Relaxed structures: Fm-3m KCl(110) on Imma Zn2SnO4(100) [spinel (110)]

2 cells of KCl(110) on 1 of Zn2SnO4(100), with [001] along [010]; the film is strained by −0.1% and −1.9% in the plane and +1.2% along its normal. The learned potential PET-MAD placed the film on the substrate, for up to three pairs of terminations. DFT then relaxed up to 6 Å on each side of the interface, with the rest of the substrate held and the rest of the film rigid, and the same atoms of each slab alone.

The interface (18 Cl, 18 K, 64 O, 16 Sn and 32 Zn atoms), relaxed in r2SCAN+rVV10:
148
Lattice="6.236 0 0 0 8.6596 0 0 0 57.6" pbc="T T F"
O 4.678 8.449 7.219
O 1.559 8.485 7.262
Zn 4.679 6.546 7.424
Sn 0.044 0.073 8.497
Sn 3.076 0.074 8.495
O 3.232 6.504 8.642
O 6.124 6.5 8.642
O 0.079 2.069 8.729
O 3.04 2.07 8.729
Zn 1.561 5.753 9.011
Zn 4.679 2.835 9.089
O 1.56 8.603 10.017
O 4.678 8.624 9.973
Zn 1.561 2.143 10.083
Zn 4.676 6.604 10.246
O 1.56 4.321 10.301
O 4.676 4.372 10.301
Zn 4.676 1.171 11.612
Zn 1.559 7.493 11.647
O 0.1 2.283 11.675
O 3.015 2.283 11.675
Sn 3.12 4.318 11.694
Sn 6.234 4.318 11.692
O 3.209 6.367 11.677
O 6.143 6.367 11.676
O 1.559 4.324 13.075
O 4.677 4.335 13.075
Zn 1.559 2.165 13.172
Zn 4.677 6.495 13.172
O 1.559 0.006 13.269
O 4.677 8.654 13.269
Sn 0 0 14.668
Sn 3.118 0 14.668
O 0.106 2.038 14.668
O 3.013 2.038 14.668
Zn 4.677 3.108 14.668
Zn 1.559 5.552 14.668
O 3.224 6.622 14.668
O 6.13 6.622 14.668
O 1.559 0.006 16.068
O 4.677 8.654 16.068
Zn 1.559 2.165 16.165
Zn 4.677 6.495 16.165
O 1.559 4.324 16.262
O 4.677 4.335 16.262
Zn 4.677 1.222 17.661
O 0.106 2.292 17.661
O 3.013 2.292 17.661
Sn 0 4.33 17.661
Sn 3.118 4.33 17.661
O 3.224 6.368 17.661
O 6.13 6.368 17.661
Zn 1.559 7.438 17.661
O 1.559 4.324 19.06
O 4.677 4.335 19.06
Zn 1.559 2.165 19.157
Zn 4.677 6.495 19.157
O 1.559 0.006 19.254
O 4.677 8.654 19.254
Sn 0 0 20.653
Sn 3.118 0 20.653
O 0.106 2.038 20.653
O 3.013 2.038 20.653
Zn 4.677 3.108 20.653
Zn 1.559 5.552 20.653
O 3.224 6.622 20.653
O 6.13 6.622 20.653
O 1.559 0.006 22.052
Zn 1.559 2.165 22.149
Zn 4.677 6.495 22.149
O 4.677 8.654 22.052
O 1.559 4.324 22.246
O 4.677 4.335 22.246
Zn 4.677 1.222 23.645
O 0.106 2.292 23.645
O 3.013 2.292 23.645
Sn 0 4.33 23.645
Sn 3.118 4.33 23.645
O 3.224 6.368 23.645
O 6.13 6.368 23.645
Zn 1.559 7.438 23.645
O 1.559 4.324 25.044
O 4.677 4.335 25.044
Zn 1.559 2.165 25.141
Zn 4.677 6.495 25.141
O 1.559 0.006 25.238
O 4.677 8.654 25.238
O 0.093 2.026 26.642
Zn 4.679 3.141 26.624
O 3.224 6.615 26.627
O 6.13 6.616 26.633
Sn 0.005 8.644 26.623
Sn 3.112 8.642 26.622
O 3.026 2.026 26.654
Zn 1.56 5.516 26.691
O 1.559 0.042 28.015
O 4.676 0.005 28.014
Zn 1.554 2.226 28.116
Zn 4.682 6.469 28.191
O 4.678 4.234 28.271
O 1.556 4.276 28.253
Zn 4.657 1.531 29.182
Zn 1.566 7.307 29.434
O 3.214 6.377 29.552
O 6.149 6.387 29.569
O 0.097 2.246 29.688
O 2.997 2.242 29.734
Sn 3.127 4.376 29.722
Sn 6.227 4.383 29.731
O 1.566 4.222 31.009
O 4.676 4.314 31.022
Zn 1.503 2.085 31.067
Cl 1.656 8.359 31.602
K 4.66 6.856 31.841
K 4.395 2.514 32.801
Cl 1.201 2.403 33.326
K 1.443 4.936 34.647
Cl 4.573 0.096 34.712
Cl 4.545 4.821 34.751
K 1.474 0.108 34.994
K 4.608 2.468 36.947
Cl 1.49 2.451 37.019
Cl 1.452 6.704 37.114
K 4.572 6.754 37.095
K 1.474 0.255 39.276
Cl 4.592 0.255 39.276
K 1.474 4.585 39.276
Cl 4.592 4.585 39.276
Cl 1.474 2.42 41.51
K 4.592 2.42 41.51
Cl 1.474 6.75 41.51
K 4.592 6.75 41.51
K 1.474 0.255 43.743
Cl 4.592 0.255 43.743
K 1.474 4.585 43.743
Cl 4.592 4.585 43.743
Cl 1.474 2.42 45.977
K 4.592 2.42 45.977
Cl 1.474 6.75 45.977
K 4.592 6.75 45.977
K 1.478 0.257 48.242
Cl 4.595 0.256 48.231
K 1.478 4.587 48.242
Cl 4.595 4.586 48.231
Cl 1.473 2.425 50.404
K 4.59 2.416 50.351
K 4.59 6.746 50.351
Cl 1.473 6.754 50.404

The strained slab of Fm-3m KCl(110) alone (18 Cl and 18 K atoms), relaxed in r2SCAN+rVV10:
36
Lattice="6.236 0 0 0 8.6596 0 0 0 32" pbc="T T F"
Cl 1.462 2.393 7.118
Cl 1.47 6.725 7.104
K 4.573 2.391 7.174
K 4.586 6.718 7.171
K 1.465 0.226 9.277
Cl 4.582 0.23 9.299
K 1.475 4.561 9.269
Cl 4.591 4.56 9.299
Cl 1.468 2.394 11.537
Cl 1.469 6.725 11.538
K 4.588 2.391 11.552
K 4.588 6.727 11.552
K 1.473 0.23 13.768
Cl 4.591 0.23 13.768
K 1.473 4.559 13.768
Cl 4.591 4.559 13.768
Cl 1.473 2.394 16.002
K 4.591 2.394 16.002
Cl 1.473 6.724 16.002
K 4.591 6.724 16.002
K 1.473 0.23 18.235
Cl 4.591 0.23 18.235
K 1.473 4.559 18.235
Cl 4.591 4.559 18.235
Cl 1.473 2.394 20.469
K 4.591 2.394 20.469
Cl 1.473 6.724 20.469
K 4.591 6.724 20.469
K 1.477 0.231 22.734
Cl 4.593 0.23 22.723
K 1.477 4.561 22.734
Cl 4.593 4.56 22.723
K 4.589 2.39 24.843
K 4.589 6.72 24.843
Cl 1.472 2.399 24.896
Cl 1.472 6.728 24.896

The interface (18 Cl, 18 K, 64 O, 16 Sn and 32 Zn atoms), relaxed in r2SCAN+rVV10:
148
Lattice="6.236 0 0 0 8.6596 0 0 0 57.6" pbc="T T F"
O 6.038 6.796 6.889
O 0.669 1.798 7.082
Sn 0.138 8.655 7.522
Zn 0.736 5.498 7.677
O 4.754 8.602 8.68
Zn 1.648 1.905 8.764
O 1.516 4.312 8.806
O 1.656 8.512 8.784
O 4.718 4.628 8.873
Zn 4.628 6.718 8.973
O 3.034 2.311 10.116
Zn 4.685 1.179 10.182
O 0.119 2.265 10.236
Sn 3.134 4.346 10.169
Sn 6.201 4.283 10.287
O 6.176 6.345 10.318
O 3.19 6.373 10.319
Zn 1.556 7.447 10.346
O 1.583 4.298 11.618
Zn 1.571 2.182 11.749
O 4.642 4.304 11.661
Zn 4.68 6.451 11.797
O 1.563 0.047 11.883
O 4.673 8.648 11.852
Sn 0 0 13.25
Sn 3.118 0 13.25
O 0.106 2.038 13.25
O 3.013 2.038 13.25
Zn 4.677 3.108 13.25
Zn 1.559 5.552 13.25
O 3.224 6.622 13.25
O 6.13 6.622 13.25
O 1.559 0.006 14.649
O 4.677 8.654 14.649
Zn 1.559 2.165 14.746
Zn 4.677 6.495 14.746
O 1.559 4.324 14.843
O 4.677 4.335 14.843
Zn 4.677 1.222 16.243
O 0.106 2.292 16.243
O 3.013 2.292 16.243
Sn 0 4.33 16.243
Sn 3.118 4.33 16.243
O 3.224 6.368 16.243
O 6.13 6.368 16.243
Zn 1.559 7.438 16.243
O 1.559 4.324 17.642
O 4.677 4.335 17.642
Zn 1.559 2.165 17.739
Zn 4.677 6.495 17.739
O 1.559 0.006 17.836
O 4.677 8.654 17.836
Sn 0 0 19.235
Sn 3.118 0 19.235
O 0.106 2.038 19.235
O 3.013 2.038 19.235
Zn 4.677 3.108 19.235
Zn 1.559 5.552 19.235
O 3.224 6.622 19.235
O 6.13 6.622 19.235
O 1.559 0.006 20.634
O 4.677 8.654 20.634
Zn 1.559 2.165 20.731
Zn 4.677 6.495 20.731
O 1.559 4.324 20.828
O 4.677 4.335 20.828
Zn 4.677 1.222 22.227
O 0.106 2.292 22.227
O 3.013 2.292 22.227
Sn 0 4.33 22.227
Sn 3.118 4.33 22.227
O 3.224 6.368 22.227
O 6.13 6.368 22.227
Zn 1.559 7.438 22.227
O 1.559 4.324 23.626
O 4.677 4.335 23.626
Zn 1.559 2.165 23.723
Zn 4.677 6.495 23.723
O 1.559 0.006 23.82
O 4.677 8.654 23.82
Sn 0 0 25.219
Sn 3.118 0 25.219
O 0.106 2.038 25.219
O 3.013 2.038 25.219
Zn 4.677 3.108 25.219
Zn 1.559 5.552 25.219
O 3.224 6.622 25.219
O 6.13 6.622 25.219
O 1.553 0.014 26.622
O 4.682 8.628 26.595
Zn 1.559 2.208 26.668
Zn 4.689 6.465 26.695
O 1.526 4.34 26.797
O 4.706 4.346 26.837
Zn 4.696 1.227 28.148
O 3.044 2.295 28.13
O 0.123 2.28 28.229
Sn 3.086 4.349 28.187
O 3.214 6.388 28.175
Sn 0.015 4.321 28.276
O 6.142 6.37 28.341
Zn 1.561 7.5 28.284
Zn 1.581 1.878 29.514
O 1.583 4.217 29.581
O 4.629 4.371 29.598
Zn 4.641 6.738 29.596
O 4.859 0.146 29.727
O 1.688 8.569 29.929
Sn 3.388 0.087 31.021
Zn 4.017 3.368 31.083
O 2.74 2.021 31.171
O 3.74 6.827 31.344
K 1.146 6.035 31.503
Cl 5.337 3.965 32.772
K 0.865 1.25 33.002
Cl 4.134 0.572 33.392
K 4.229 6.485 34.466
Cl 1.112 7.123 34.553
Cl 1.349 2.843 35.395
K 4.412 2.726 35.465
K 1.254 0.477 37.276
K 1.195 5.09 37.31
Cl 4.317 5.058 37.301
Cl 4.372 0.479 37.374
Cl 1.216 2.772 39.574
K 4.334 2.772 39.574
Cl 1.216 7.101 39.574
K 4.334 7.101 39.574
K 1.216 0.607 41.807
Cl 4.334 0.607 41.807
K 1.216 4.937 41.807
Cl 4.334 4.937 41.807
Cl 1.216 2.772 44.041
K 4.334 2.772 44.041
Cl 1.216 7.101 44.041
K 4.334 7.101 44.041
K 1.216 0.607 46.274
Cl 4.334 0.607 46.274
K 1.216 4.937 46.274
Cl 4.334 4.937 46.274
Cl 1.218 2.773 48.529
K 4.338 2.773 48.54
Cl 1.218 7.102 48.529
K 4.338 7.103 48.54
K 1.214 0.603 50.649
K 1.214 4.932 50.649
Cl 4.333 0.611 50.702
Cl 4.333 4.941 50.702
